Relaxed structures from a DFT study of gaseous IrOF2; name: difluorooxoiridium

They can include metastable forms and fragments. An ion may have rearranged or come apart. Learned potentials proposed many of the starting structures.

The neutral form of IrOF2 (2 F, 1 Ir and 1 O atoms, doublet), relaxed in ωB97X-D3(BJ):
4
pbc="F F F"
Ir -0.06 -0.021 -0.003
O -1.621 -0.556 -0.088
F 0.921 -0.181 1.556
F 0.76 0.757 -1.466

The cation of IrOF2 (2 F, 1 Ir and 1 O atoms, charge +1, singlet), relaxed in ωB97X-D3(BJ):
4
pbc="F F F"
Ir -0.148 -0.054 -0.007
O -1.643 -0.604 -0.093
F 0.98 -0.1 1.387
F 0.81 0.758 -1.287

The anion of IrOF2 (2 F, 1 Ir and 1 O atoms, charge -1, triplet), relaxed in ωB97X-D3(BJ):
4
pbc="F F F"
Ir -0.271 -0.072 -0.011
O -1.931 -0.509 -0.077
F 1.155 -0.108 1.308
F 1.047 0.688 -1.22
